Relaxed structures: I4/mcm TlSe(100) on F-43m GaAs(111)B

2 cells of TlSe(100) on 8 of GaAs(111)B, with [010] along [10-1]; the film is strained by −0.7% and −1.7% in the plane and +1.3% along its normal. The learned potential PET-MAD placed the film on the substrate, for up to three pairs of terminations. DFT then relaxed up to 6 Å on each side of the interface, with the rest of the substrate held and the rest of the film rigid, and the same atoms of each slab alone.

The interface (56 As, 56 Ga, 48 Se and 48 Tl atoms), relaxed in r2SCAN+rVV10:
208
Lattice="7.9899 0 0 0 13.8389 0 0 0 60.48" pbc="T T F"
Ga 3.992 2.481 7.05
Ga 2.153 5.671 7.046
Ga 5.836 5.673 7.05
Ga 7.987 9.4 7.05
Ga 1.841 12.592 7.05
Ga 6.148 12.59 7.046
As 7.987 0.291 7.133
As 1.741 3.31 7.13
As 6.244 3.308 7.132
As 3.992 7.21 7.133
As 2.249 10.227 7.132
As 5.736 10.229 7.13
As 0 6.915 7.193
As 3.995 13.834 7.193
Ga 0.002 0.004 9.615
Ga 1.993 3.455 9.612
Ga 5.999 3.454 9.615
Ga 3.997 6.924 9.615
Ga 2.004 10.374 9.615
Ga 5.988 10.374 9.612
Ga 3.998 -0.001 9.689
Ga 0.003 6.918 9.689
As 1.993 1.155 10.479
As 6.001 1.155 10.48
As 0.002 4.604 10.479
As 3.996 4.611 10.469
As 2.006 8.074 10.48
As 5.988 8.075 10.479
As 0.001 11.53 10.469
As 3.997 11.524 10.479
Ga 1.998 1.153 12.916
Ga 5.992 1.153 12.916
Ga 0 4.613 12.916
Ga 3.995 4.613 12.916
Ga 1.998 8.073 12.916
Ga 5.992 8.073 12.916
Ga 0 11.532 12.916
Ga 3.995 11.532 12.916
As 0 2.307 13.731
As 3.995 2.307 13.731
As 1.998 5.766 13.731
As 5.992 5.766 13.731
As 0 9.226 13.731
As 3.995 9.226 13.731
As 1.998 12.686 13.731
As 5.992 12.686 13.731
Ga 0 2.307 16.178
Ga 3.995 2.307 16.178
Ga 1.998 5.766 16.178
Ga 5.992 5.766 16.178
Ga 0 9.226 16.178
Ga 3.995 9.226 16.178
Ga 1.998 12.686 16.178
Ga 5.992 12.686 16.178
As 0 0 16.993
As 3.995 0 16.993
As 1.998 3.46 16.993
As 5.992 3.46 16.993
As 0 6.919 16.993
As 3.995 6.919 16.993
As 1.998 10.379 16.993
As 5.992 10.379 16.993
Ga 0 0 19.44
Ga 3.995 0 19.44
Ga 1.998 3.46 19.44
Ga 5.992 3.46 19.44
Ga 0 6.919 19.44
Ga 3.995 6.919 19.44
Ga 1.998 10.379 19.44
Ga 5.992 10.379 19.44
As 1.998 1.153 20.255
As 5.992 1.153 20.255
As 0 4.613 20.255
As 3.995 4.613 20.255
As 1.998 8.073 20.255
As 5.992 8.073 20.255
As 0 11.532 20.255
As 3.995 11.532 20.255
Ga 1.998 1.153 22.701
Ga 5.992 1.153 22.701
Ga 0 4.613 22.701
Ga 3.995 4.613 22.701
Ga 1.998 8.073 22.701
Ga 5.992 8.073 22.701
Ga 0 11.532 22.701
Ga 3.995 11.532 22.701
As 5.996 12.691 23.347
As 1.994 5.764 23.362
As 0.011 2.314 23.552
As 4.001 2.301 23.586
As 5.987 5.762 23.555
As 3.988 9.218 23.591
As 7.982 9.232 23.581
As 1.99 12.686 23.57
Ga 2.014 5.767 25.721
Ga 5.945 12.688 25.699
Ga 7.977 2.428 26.021
Ga 5.9 5.669 26.037
Ga 4.102 2.323 26.081
Ga 0.08 9.403 26.082
Ga 3.839 9.361 26.093
Ga 2.058 12.528 26.065
As 7.971 0 26.613
As 7.971 6.937 26.573
As 3.906 6.909 26.816
As 5.933 10.493 26.823
As 4.05 13.759 26.846
As 2.087 3.573 26.882
As 6.036 3.469 27.089
As 1.963 10.4 27.227
Ga 2.682 5.624 28.548
Ga 5.361 12.29 28.486
Se 0.45 6.572 28.903
Se 7.345 13.66 28.951
Tl 0.159 3.348 29.406
Tl 4.489 2.109 29.763
Se 4.236 11.463 30.395
Se 3.382 4.954 30.675
Tl 7.109 9.385 30.886
Tl 1.801 13.632 31.273
Tl 6.151 5.751 31.48
Tl 2.974 8.44 31.509
Se 6.587 2.502 31.989
Tl 5.844 12.557 32.19
Tl 1.254 4.74 32.695
Se 0.145 11.591 32.85
Se 4.951 1.117 32.99
Se 5.401 8.078 33.068
Se 1.12 7.929 34.129
Se 3.933 11.461 34.1
Se 1.107 1.065 34.198
Se 4.027 4.542 34.161
Tl 2.586 2.792 35.578
Tl 6.582 2.804 35.61
Tl 2.588 6.251 35.641
Tl 6.584 6.263 35.61
Tl 2.586 9.711 35.578
Tl 6.582 9.723 35.61
Tl 2.588 13.171 35.641
Tl 6.584 13.183 35.61
Se 4.017 1.091 37.086
Se 1.159 4.496 37.085
Se 4.017 8.011 37.086
Se 1.159 11.416 37.085
Se 0.02 1.09 38.205
Se 5.153 4.495 38.207
Se 0.02 8.009 38.205
Se 5.153 11.414 38.207
Tl 2.589 2.804 39.684
Tl 6.582 2.792 39.715
Tl 2.587 6.264 39.684
Tl 6.581 6.252 39.652
Tl 2.589 9.723 39.684
Tl 6.582 9.711 39.715
Tl 2.587 13.183 39.684
Tl 6.581 13.171 39.652
Se 5.154 1.037 41.159
Se 0.022 4.551 41.16
Se 5.154 7.956 41.159
Se 0.022 11.47 41.16
Se 1.158 1.035 42.281
Se 4.015 4.55 42.279
Se 1.158 7.954 42.281
Se 4.015 11.469 42.279
Tl 2.586 2.792 43.726
Tl 2.586 9.711 43.726
Tl 6.582 2.804 43.758
Tl 2.588 6.251 43.789
Tl 6.584 6.263 43.758
Tl 6.582 9.723 43.758
Tl 2.588 13.171 43.789
Tl 6.584 13.183 43.758
Se 4.017 1.091 45.234
Se 1.159 4.496 45.233
Se 4.017 8.011 45.234
Se 1.159 11.416 45.233
Se 0.02 1.09 46.353
Se 5.153 4.495 46.355
Se 0.02 8.009 46.353
Se 5.153 11.414 46.355
Tl 2.589 2.804 47.832
Tl 2.587 6.264 47.831
Tl 6.581 6.252 47.8
Tl 2.589 9.723 47.832
Tl 2.587 13.183 47.831
Tl 6.581 13.171 47.8
Tl 6.582 2.792 47.863
Tl 6.582 9.711 47.863
Se 5.142 1.045 49.294
Se 0.03 4.542 49.296
Se 5.142 7.964 49.294
Se 0.03 11.461 49.296
Se 1.15 1.06 50.478
Se 4.018 4.531 50.475
Se 1.15 7.979 50.478
Se 4.018 11.45 50.475
Tl 6.583 2.817 51.765
Tl 6.572 6.274 51.764
Tl 6.583 9.736 51.765
Tl 6.572 13.194 51.764
Tl 2.585 2.795 51.999
Tl 2.579 6.253 52.019
Tl 2.585 9.715 51.999
Tl 2.579 13.172 52.019
Se 4.077 1.069 53.342
Se 1.091 4.517 53.343
Se 4.077 7.988 53.342
Se 1.091 11.436 53.343

The strained slab of I4/mcm TlSe(100) alone (48 Se and 48 Tl atoms), relaxed in r2SCAN+rVV10:
96
Lattice="7.9899 0 0 0 13.8389 0 0 0 38.4" pbc="T T F"
Se 0.066 1.017 7.609
Se 5.098 4.471 7.603
Se 0.066 7.937 7.617
Se 5.09 11.389 7.606
Tl 6.633 2.778 8.971
Tl 6.522 6.234 8.97
Tl 6.619 9.695 8.971
Tl 6.518 13.155 8.961
Tl 2.709 2.876 9.162
Tl 2.496 6.328 9.175
Tl 2.672 9.798 9.168
Tl 2.477 13.256 9.175
Se 5.125 1.075 10.49
Se 0.041 4.532 10.491
Se 5.119 7.99 10.492
Se 0.032 11.449 10.491
Se 1.136 1.021 11.634
Se 4.023 4.514 11.632
Se 1.138 7.939 11.634
Se 4.022 11.434 11.632
Tl 2.578 2.769 13.072
Tl 6.574 2.781 13.103
Tl 2.58 6.229 13.135
Tl 6.576 6.241 13.104
Tl 2.578 9.689 13.072
Tl 6.574 9.701 13.103
Tl 2.58 13.148 13.135
Tl 6.576 13.16 13.104
Se 4.009 1.069 14.58
Se 1.151 4.474 14.579
Se 4.009 7.988 14.58
Se 1.151 11.393 14.579
Se 0.012 1.067 15.698
Se 5.145 4.472 15.7
Se 0.012 7.987 15.698
Se 5.145 11.391 15.7
Tl 6.573 6.229 17.145
Tl 6.573 13.149 17.145
Tl 2.581 2.781 17.178
Tl 6.574 2.769 17.209
Tl 2.579 6.241 17.177
Tl 2.581 9.701 17.178
Tl 6.574 9.688 17.209
Tl 2.579 13.161 17.177
Se 5.146 1.014 18.653
Se 0.014 4.528 18.654
Se 5.146 7.933 18.653
Se 0.014 11.448 18.654
Se 1.15 1.012 19.774
Se 4.007 4.527 19.772
Se 1.15 7.932 19.774
Se 4.007 11.446 19.772
Tl 2.578 2.769 21.219
Tl 2.578 9.689 21.219
Tl 6.574 2.781 21.251
Tl 2.58 6.229 21.283
Tl 6.576 6.241 21.252
Tl 6.574 9.701 21.251
Tl 2.58 13.148 21.283
Tl 6.576 13.16 21.252
Se 4.009 1.069 22.727
Se 1.151 4.474 22.727
Se 4.009 7.988 22.727
Se 1.151 11.393 22.727
Se 0.012 1.067 23.846
Se 5.145 4.472 23.848
Se 0.012 7.987 23.846
Se 5.145 11.391 23.848
Tl 2.581 2.781 25.326
Tl 2.579 6.241 25.325
Tl 6.573 6.229 25.293
Tl 2.581 9.701 25.326
Tl 6.573 13.149 25.293
Tl 2.579 13.161 25.325
Tl 6.574 2.769 25.357
Tl 6.574 9.688 25.357
Se 5.134 1.022 26.788
Se 0.022 4.519 26.79
Se 5.134 7.941 26.788
Se 0.022 11.438 26.79
Se 1.142 1.037 27.971
Se 4.01 4.508 27.969
Se 1.142 7.957 27.971
Se 4.01 11.428 27.969
Tl 6.575 2.794 29.259
Tl 6.564 6.252 29.257
Tl 6.575 9.714 29.259
Tl 6.564 13.171 29.257
Tl 2.577 2.772 29.493
Tl 2.571 6.23 29.512
Tl 2.577 9.692 29.493
Tl 2.571 13.15 29.512
Se 4.069 1.046 30.835
Se 1.083 4.494 30.836
Se 4.069 7.966 30.835
Se 1.083 11.414 30.836

The interface (56 As, 56 Ga, 48 Se and 48 Tl atoms), relaxed in r2SCAN+rVV10:
208
Lattice="7.9899 0 0 0 13.8389 0 0 0 60.48" pbc="T T F"
As 5.987 5.761 6.565
As 1.992 12.681 6.565
Ga 5.987 3.704 8.123
Ga 4.208 6.794 8.132
Ga 7.767 6.79 8.134
Ga 1.992 10.624 8.123
Ga 0.213 13.713 8.132
Ga 3.772 13.71 8.134
As 5.984 1.148 8.652
As 1.989 8.068 8.652
Ga 1.994 3.463 9.007
Ga 5.989 10.382 9.007
As 1.994 1.129 9.271
As 4.017 4.624 9.275
As 7.96 4.619 9.272
As 5.988 8.049 9.271
As 0.022 11.543 9.275
As 3.965 11.538 9.272
Ga 5.992 1.155 11.369
Ga 1.997 8.075 11.369
Ga 1.997 1.166 11.693
Ga 0.011 4.606 11.693
Ga 3.985 4.607 11.696
Ga 5.992 8.085 11.693
Ga 4.006 11.526 11.693
Ga 7.98 11.526 11.696
As 0 2.307 12.427
As 3.995 2.307 12.427
As 1.998 5.766 12.427
As 5.992 5.766 12.427
As 0 9.226 12.427
As 3.995 9.226 12.427
As 1.998 12.686 12.427
As 5.992 12.686 12.427
Ga 0 2.307 14.874
Ga 3.995 2.307 14.874
Ga 1.998 5.766 14.874
Ga 5.992 5.766 14.874
Ga 0 9.226 14.874
Ga 3.995 9.226 14.874
Ga 1.998 12.686 14.874
Ga 5.992 12.686 14.874
As 0 0 15.689
As 3.995 0 15.689
As 1.998 3.46 15.689
As 5.992 3.46 15.689
As 0 6.919 15.689
As 3.995 6.919 15.689
As 1.998 10.379 15.689
As 5.992 10.379 15.689
Ga 0 0 18.136
Ga 3.995 0 18.136
Ga 1.998 3.46 18.136
Ga 5.992 3.46 18.136
Ga 0 6.919 18.136
Ga 3.995 6.919 18.136
Ga 1.998 10.379 18.136
Ga 5.992 10.379 18.136
As 1.998 1.153 18.951
As 5.992 1.153 18.951
As 0 4.613 18.951
As 3.995 4.613 18.951
As 1.998 8.073 18.951
As 5.992 8.073 18.951
As 0 11.532 18.951
As 3.995 11.532 18.951
Ga 1.998 1.153 21.397
Ga 5.992 1.153 21.397
Ga 0 4.613 21.397
Ga 3.995 4.613 21.397
Ga 1.998 8.073 21.397
Ga 5.992 8.073 21.397
Ga 0 11.532 21.397
Ga 3.995 11.532 21.397
As 0 2.307 22.213
As 3.995 2.307 22.213
As 1.998 5.766 22.213
As 5.992 5.766 22.213
As 0 9.226 22.213
As 3.995 9.226 22.213
As 1.998 12.686 22.213
As 5.992 12.686 22.213
Ga 1.989 12.675 24.643
Ga 5.986 12.723 24.65
Ga 4.005 2.318 24.665
Ga 7.971 2.328 24.668
Ga 2.032 5.777 24.665
Ga 5.993 5.76 24.669
Ga 0.039 9.232 24.663
Ga 3.953 9.21 24.662
As 5.974 10.382 25.406
As 7.977 0.016 25.471
As 2.004 3.467 25.46
As 5.981 3.459 25.531
As 0.017 6.925 25.464
As 4.021 6.921 25.514
As 3.974 13.825 25.468
As 2.01 10.419 25.558
Ga 6.396 9.99 27.735
Ga 7.681 0.098 27.914
Ga 2.112 3.583 27.903
Ga 0.015 7.042 27.911
Ga 3.916 13.648 27.92
Ga 5.789 3.372 28
Ga 4.142 6.874 27.987
Ga 2.57 10.935 28.01
As 1.878 1.134 28.506
As 2.167 8.335 28.516
As 0.098 11.57 28.535
Se 0.004 4.633 28.695
As 5.783 1.058 29.053
As 3.979 4.656 29.061
As 6.055 8.046 29.071
Se 7.298 11.546 30.812
Se 2.085 1.3 30.869
Se 2.165 7.963 30.874
Tl 7.655 3.055 31.747
Tl 7.708 6.177 31.793
Tl 4.822 13.458 32.147
Tl 4.825 9.683 32.17
Tl 4.165 3.044 32.3
Tl 4.232 6.224 32.363
Tl 0.765 9.706 32.374
Tl 0.736 13.364 32.401
Se 1.893 4.632 33.372
Se 2.302 11.548 33.532
Se 7.096 0.972 33.792
Se 7.101 8.304 33.792
Se 3.187 1.144 34.684
Se 6.118 4.647 34.673
Se 3.186 8.091 34.683
Se 6.088 11.569 34.681
Tl 0.678 2.914 36.148
Tl 4.672 2.902 36.116
Tl 0.679 6.374 36.149
Tl 0.678 9.834 36.148
Tl 4.672 9.822 36.116
Tl 0.679 13.293 36.149
Tl 4.673 6.362 36.18
Tl 4.673 13.281 36.18
Se 6.102 1.201 37.624
Se 3.245 4.607 37.623
Se 6.102 8.121 37.624
Se 3.245 11.526 37.623
Se 2.106 1.2 38.743
Se 7.239 4.605 38.745
Se 2.106 8.12 38.743
Se 7.239 11.524 38.745
Tl 4.674 2.914 40.223
Tl 0.677 6.362 40.19
Tl 4.673 6.374 40.222
Tl 4.674 9.833 40.223
Tl 0.677 13.281 40.19
Tl 4.673 13.293 40.222
Tl 0.678 2.902 40.254
Tl 0.678 9.821 40.254
Se 7.239 1.147 41.697
Se 2.107 4.661 41.698
Se 7.239 8.066 41.697
Se 2.107 11.581 41.698
Se 3.244 1.145 42.819
Se 6.101 4.66 42.817
Se 3.244 8.064 42.819
Se 6.101 11.579 42.817
Tl 0.678 2.914 44.296
Tl 4.672 2.902 44.264
Tl 0.679 6.374 44.297
Tl 4.673 6.362 44.328
Tl 0.678 9.834 44.296
Tl 4.672 9.822 44.264
Tl 0.679 13.293 44.297
Tl 4.673 13.281 44.328
Se 6.102 1.201 45.772
Se 3.245 4.607 45.771
Se 6.102 8.121 45.772
Se 3.245 11.526 45.771
Se 2.106 1.2 46.891
Se 7.239 4.605 46.893
Se 2.106 8.12 46.891
Se 7.239 11.524 46.893
Tl 0.677 6.362 48.338
Tl 0.677 13.281 48.338
Tl 0.678 2.902 48.401
Tl 4.674 2.914 48.37
Tl 4.673 6.374 48.37
Tl 0.678 9.821 48.401
Tl 4.674 9.833 48.37
Tl 4.673 13.293 48.37
Se 7.227 1.155 49.832
Se 2.116 4.652 49.835
Se 7.227 8.074 49.832
Se 2.116 11.571 49.835
Se 3.236 1.17 51.016
Se 6.104 4.641 51.014
Se 3.236 8.089 51.016
Se 6.104 11.56 51.014
Tl 0.679 2.927 52.304
Tl 0.668 6.385 52.302
Tl 0.679 9.846 52.304
Tl 0.668 13.304 52.302
Tl 4.671 2.905 52.538
Tl 4.671 9.825 52.538
Tl 4.665 6.363 52.557
Tl 4.665 13.282 52.557
Se 6.163 1.179 53.88
Se 3.177 4.627 53.881
Se 6.163 8.098 53.88
Se 3.177 11.547 53.881
